Relaxed surfaces of BiSb2Te3 (P-3m1)

Miller indices refer to the conventional cell with roughly a = 4.3 Å, c = 23.3 Å. A slab's termination, or an adsorbate's site, needn't be the most stable one. Unless it was free, the lattice is the bulk crystal's, which may come from another functional.

A (21-32) slab (16 Bi, 32 Sb and 48 Te atoms), relaxed in LDA with the first 40 atoms held:
96
Lattice="11.3837 0 0 -3.2525 23.5119 0 0 0 26.8802" pbc="T T F"
Sb 4.879 11.443 11.201
Te 0.813 0.184 11.261
Te 0 21.134 11.425
Sb 7.318 9.875 11.485
Te 9.757 7.542 11.676
Bi 2.439 19.343 11.681
Sb 0.813 5.825 11.942
Te 4.879 17.275 11.905
Sb 7.318 15.325 12.142
Te 3.252 3.875 12.179
Bi 5.692 1.807 12.402
Te -1.626 13.608 12.408
Sb 0.813 11.274 12.599
Te 8.131 0.015 12.659
Te 7.318 20.966 12.823
Sb 3.252 9.707 12.883
Te 5.692 7.373 13.074
Bi -1.626 19.174 13.08
Sb 8.131 5.656 13.34
Te 0.813 17.106 13.303
Sb 3.252 15.156 13.54
Te 10.571 3.707 13.577
Bi 1.626 1.638 13.801
Te 5.692 13.439 13.806
Sb 8.131 11.106 13.997
Te 0.813 23.359 14.057
Te 3.252 20.797 14.221
Sb -0.813 9.538 14.281
Te 1.626 7.205 14.472
Bi 5.692 19.005 14.478
Sb 4.066 5.487 14.738
Te 8.131 16.937 14.701
Sb -0.813 14.987 14.939
Te 6.505 3.538 14.976
Bi 8.944 1.469 15.199
Te 1.626 13.27 15.204
Sb 4.066 10.937 15.396
Te 8.131 23.19 15.456
Te -0.813 20.628 15.619
Sb 6.505 9.369 15.679
Te 0.733 21.715 7.293
Te 5.652 17.898 7.698
Bi 3.046 19.934 7.67
Sb 8.135 15.801 8.111
Te -0.841 14.188 8.263
Te 8.04 21.53 8.544
Sb 1.649 11.895 8.7
Bi -0.906 19.972 8.866
Te 6.53 7.896 9.005
Sb 3.827 10.07 8.955
Te 1.611 17.772 8.99
Sb 8.808 6.101 9.336
Sb 4.189 16.093 9.306
Te 6.457 14.056 9.525
Te 0.07 4.326 9.571
Bi 2.468 2.063 9.757
Te 4.926 0.491 9.892
Te 4.052 21.352 10.039
Sb -0.073 10.154 10.132
Sb 8.974 11.848 10.085
Bi 6.535 19.608 10.123
Te 2.427 7.829 10.202
Te 8.896 17.366 10.438
Sb 4.845 6.248 10.527
Sb 0.019 15.383 10.636
Te 7.362 4.173 10.792
Te 2.421 13.729 10.851
Bi 9.862 2.219 11.066
Bi 1.522 18.593 15.815
Te 8.963 7.084 16.029
Te 4.022 16.639 16.088
Sb -0.019 5.429 16.245
Te 2.488 3.446 16.443
Sb 6.539 14.564 16.353
Sb 0.073 10.658 16.748
Te 8.956 12.983 16.678
Bi 4.849 1.204 16.757
Sb 2.41 8.965 16.796
Te 4.08 22.973 16.841
Te 6.458 20.321 16.989
Bi -2.468 18.749 17.123
Te -0.07 16.486 17.31
Te 4.927 6.756 17.355
Sb 2.575 14.712 17.544
Sb 7.195 4.72 17.574
Te 9.773 3.041 17.89
Sb 7.557 10.742 17.925
Te 4.853 12.917 17.875
Bi 0.906 0.84 18.015
Sb 9.735 8.917 18.18
Te 0.091 22.794 18.336
Te 0.841 6.624 18.617
Sb 3.249 5.012 18.769
Bi 8.337 0.879 19.21
Te 5.732 2.914 19.183
Te 7.399 22.609 19.587

A (12-33) slab (16 Bi, 32 Sb and 48 Te atoms), relaxed in LDA with the first 42 atoms held:
96
Lattice="11.3837 0 0 -0.8131 23.7218 0 0 0 27.4071" pbc="T T F"
Te 0 22.898 11.388
Te 10.571 9.231 11.476
Te 8.944 19.1 11.598
Te 8.131 5.625 11.652
Te 6.505 15.494 11.774
Te 5.692 1.827 11.862
Sb 4.066 11.655 11.991
Sb 1.626 7.669 12.236
Bi 2.439 21.262 12.161
Sb 0 17.307 12.4
Bi 10.571 3.714 12.475
Sb 8.944 13.321 12.644
Te 7.318 23.149 12.773
Te 6.505 9.482 12.862
Te 4.066 5.876 13.037
Te 4.879 19.351 12.984
Te 1.626 2.078 13.248
Te 2.439 15.745 13.159
Sb 0 11.906 13.377
Bi 9.757 21.513 13.547
Sb 8.944 7.919 13.622
Sb 7.318 17.558 13.785
Bi 6.505 3.965 13.86
Sb 4.879 13.572 14.03
Te 2.439 9.733 14.248
Te 3.252 23.4 14.159
Te 0 6.126 14.423
Te 0.813 19.602 14.37
Te 9.757 15.996 14.545
Te 8.944 2.329 14.634
Sb 7.318 12.157 14.763
Bi 5.692 21.764 14.932
Sb 4.879 8.17 15.008
Bi 2.439 4.216 15.246
Sb 3.252 17.809 15.171
Sb 0.813 13.822 15.416
Te 10.571 23.651 15.545
Te 9.757 9.984 15.633
Te 7.318 6.377 15.809
Te 8.131 19.853 15.755
Te 5.692 16.246 15.931
Te 4.879 2.579 16.02
Te 0.792 22.108 7.244
Te -0.063 8.623 7.489
Bi 3.061 20.551 8.156
Sb 2.204 7.018 8.318
Te 8.095 22.511 8.581
Te 7.281 8.767 8.712
Te 4.883 5.19 8.92
Sb 9.757 12.822 8.876
Te 5.71 18.636 8.877
Bi 10.487 21.034 9.278
Sb 9.659 7.383 9.372
Sb 0.577 11.184 9.474
Sb 8.124 16.792 9.809
Bi 7.374 3.21 9.902
Te 4.047 22.639 9.962
Te 3.258 9.007 10.086
Sb 5.682 13.074 10.097
Te 1.613 18.902 10.083
Te 0.789 5.445 10.16
Te 10.538 15.232 10.365
Te 9.827 1.722 10.473
Sb 5.726 7.333 10.637
Bi 6.573 21.064 10.591
Sb 7.963 11.47 10.657
Sb 4.132 17.427 10.928
Bi 3.349 3.682 11.055
Sb 1.648 13.094 11.354
Sb 3.231 12.383 16.053
Bi 1.53 21.796 16.352
Sb 0.746 8.051 16.479
Bi 9.69 4.413 16.816
Sb 8.3 14.008 16.751
Sb 10.536 18.145 16.77
Te 7.249 0.034 16.934
Te 5.724 10.246 17.042
Te 4.089 20.033 17.247
Te 3.265 6.576 17.324
Sb 10.58 12.404 17.31
Te 1.62 16.471 17.321
Te 0.832 2.839 17.445
Bi 8.888 22.268 17.505
Sb 8.138 8.686 17.598
Sb 4.302 14.293 17.934
Sb 6.604 18.095 18.036
Bi 5.775 4.444 18.129
Te 10.552 6.842 18.53
Sb 6.505 12.656 18.531
Te -0.004 20.287 18.487
Te 8.981 16.71 18.695
Te 8.168 2.967 18.826
Sb 2.675 18.459 19.089
Bi 1.818 4.927 19.251
Te 4.942 16.855 19.918
Te 4.087 3.37 20.163

A (21-32) slab (16 Bi, 32 Sb and 48 Te atoms), relaxed in LDA:
96
Lattice="11.3837 0 0 -3.2525 23.5119 0 0 0 25.482" pbc="T T F"
Te 0.728 21.625 7.179
Te -1.03 8.111 7.506
Sb 8.231 9.946 7.575
Te 5.662 17.842 7.719
Bi 3.063 19.9 7.66
Te 4.068 4.513 8.003
Sb 1.739 6.122 8.026
Sb 8.162 15.676 8.104
Bi 6.555 2.096 8.227
Te -0.809 14.116 8.306
Te 9.018 0.595 8.401
Te 8.058 21.497 8.443
Sb 1.658 11.788 8.649
Te 6.506 7.896 8.803
Sb 3.891 10.072 8.898
Bi -0.88 19.959 8.851
Te 1.64 17.771 9.09
Sb 8.897 6.325 9.169
Te 0.027 4.321 9.31
Sb 4.22 16.04 9.347
Bi 2.518 2.366 9.677
Te 6.528 14.066 9.676
Sb 8.964 11.54 9.825
Te 4.896 0.423 9.886
Te 4.065 21.381 9.991
Sb 0.011 10.009 10.112
Bi 6.543 19.595 10.06
Te 2.531 7.715 10.349
Te 8.929 17.376 10.396
Sb 4.967 5.912 10.521
Te 7.279 3.904 10.619
Sb 0.039 15.322 10.682
Te 2.434 13.67 10.925
Bi 9.765 1.741 10.958
Te 0.887 0.173 11.166
Sb 4.894 11.361 11.222
Te -0.031 21.171 11.433
Sb 7.327 9.818 11.532
Te 9.736 7.5 11.735
Bi 2.447 19.415 11.683
Te 4.892 17.284 11.873
Sb 0.752 5.817 12.041
Te 3.217 3.796 12.165
Sb 7.445 15.469 12.24
Te -1.63 13.594 12.448
Bi 5.773 1.832 12.469
Sb 0.837 11.29 12.579
Te 4.889 23.459 12.7
Te 7.308 21.034 12.782
Sb 3.228 9.691 12.903
Te 5.696 7.387 13.034
Bi -1.708 19.149 13.013
Sb 8.004 5.512 13.242
Te 0.848 17.185 13.317
Sb 3.314 15.164 13.441
Te 10.557 3.697 13.609
Te 5.713 13.481 13.747
Bi 1.619 1.566 13.799
Sb 8.122 11.163 13.95
Te 0.844 23.322 14.049
Sb -0.828 9.62 14.26
Te 3.179 20.808 14.316
Bi 5.684 19.24 14.524
Te 1.631 7.311 14.557
Sb 4.027 5.659 14.8
Te 8.17 17.077 14.863
Sb -0.902 15.069 14.961
Te 6.52 3.605 15.086
Te 1.535 13.266 15.133
Bi 8.906 1.386 15.422
Sb 4.055 10.972 15.37
Te 8.131 23.112 15.491
Te -0.83 20.558 15.596
Sb 6.485 9.442 15.657
Te 8.921 6.915 15.806
Bi 1.548 18.615 15.805
Sb -0.154 4.941 16.135
Te 4.038 16.66 16.172
Sb 6.552 14.656 16.313
Te 2.426 3.21 16.392
Bi 4.945 1.022 16.631
Sb 0.175 10.909 16.584
Te 8.943 13.085 16.679
Sb 2.407 9.193 16.833
Te 4.138 22.996 17.039
Te 6.431 20.386 17.081
Te 4.874 6.865 17.176
Bi -2.489 18.885 17.255
Sb 7.288 5.305 17.378
Sb 2.327 14.859 17.456
Te -0.002 16.468 17.479
Bi 1.002 1.081 17.822
Te 9.788 3.139 17.763
Sb 7.219 11.035 17.907
Te 5.095 12.87 17.976
Te 0.085 22.867 18.303

A (21-33) slab (16 Bi, 32 Sb and 48 Te atoms), relaxed in LDA:
96
Lattice="11.3837 0 0 0.8131 23.7218 0 0 0 25.356" pbc="T T F"
Te 3.031 7.99 7.313
Sb 0.912 9.821 7.487
Te 8.145 4.41 7.623
Bi 10.668 2.025 7.735
Sb 5.806 6.018 7.742
Te 4.838 21.577 7.73
Te 1.712 0.429 7.802
Te 9.744 17.725 8.074
Bi 7.16 19.766 8.114
Sb 0.845 15.501 8.287
Te 3.259 13.948 8.42
Te 10.569 7.729 8.604
Sb 5.715 11.604 8.654
Sb 7.942 9.87 8.824
Te 4.095 4.161 8.927
Sb 1.577 6.13 8.9
Te 0.758 21.408 9.026
Bi 6.615 2.184 9.177
Te 8.992 0.274 9.259
Bi 3.196 19.853 9.319
Te 5.699 17.589 9.419
Sb 8.282 15.863 9.604
Sb 1.643 11.298 9.82
Te 10.605 13.837 9.802
Sb 4.07 9.754 10.024
Te 11.356 3.649 10.244
Sb 9.035 5.654 10.225
Te 6.599 7.465 10.162
Bi 2.471 1.459 10.395
Bi 10.682 19.333 10.517
Te 8.16 21.062 10.541
Te 5.788 23.613 10.538
Te 1.644 17.1 10.681
Sb 4.117 15.035 10.853
Te 6.501 13.364 11.016
Sb 8.957 11.05 11.202
Sb 11.392 9.494 11.437
Te 2.409 7.172 11.523
Te 7.298 3.475 11.751
Sb 4.811 5.475 11.752
Bi 9.858 1.488 11.997
Te 4.042 20.881 11.986
Te 1.638 23.32 12.037
Bi 6.479 19.048 12.141
Te 8.954 16.945 12.179
Sb 11.526 15.09 12.403
Te 2.445 13.218 12.537
Sb 4.901 10.907 12.551
Te 9.752 6.992 12.819
Sb 7.296 9.303 12.805
Sb 0.671 5.12 12.953
Bi 5.718 1.162 13.215
Te 3.243 3.265 13.177
Te 11.372 20.612 13.319
Bi 2.339 18.722 13.359
Te 8.968 23.051 13.37
Sb 7.386 14.735 13.604
Te 4.899 16.735 13.605
Te 9.788 13.038 13.833
Sb 0.805 10.716 13.919
Sb 3.24 9.16 14.154
Te 5.696 6.846 14.34
Sb 8.08 5.175 14.503
Te 10.553 3.11 14.675
Bi 1.515 0.878 14.839
Te 7.222 20.319 14.818
Te 4.85 22.87 14.815
Bi 9.726 18.751 14.961
Sb 3.161 14.556 15.131
Te 0.841 16.561 15.112
Te 5.598 12.745 15.194
Sb 8.127 10.456 15.332
Sb 10.554 8.913 15.536
Te 1.592 6.373 15.554
Sb 3.915 4.347 15.752
Te 6.498 2.621 15.937
Bi 9.001 0.357 16.037
Te 3.205 19.936 16.097
Bi 5.582 18.026 16.179
Te 0.868 22.524 16.33
Te 8.101 16.049 16.429
Sb 4.255 10.34 16.532
Sb 10.619 14.08 16.456
Sb 6.482 8.606 16.702
Te 1.627 12.481 16.752
Te 8.938 6.262 16.936
Sb 11.352 4.709 17.069
Bi 5.036 0.444 17.242
Te 2.453 2.485 17.282
Sb 6.391 14.192 17.614
Bi 1.529 18.185 17.621
Te 10.485 19.781 17.554
Te 8.171 22.355 17.626
Te 4.052 15.8 17.733
Sb 11.285 10.389 17.869
Te 9.165 12.22 18.043
